Relaxed crystal structures

TlReO4 (I41/amd), relaxed in r2SCAN:
{"group": "I4_1/amd", "origin": 2, "cell": {"a": 5.798, "c": 13.623}, "sites": [["Tl", "4a", 0, 0.75, 0.125], ["Re", "4b", 0, 0.25, 0.375], ["O", "16h", 0, 1.0051, 0.3023]]}
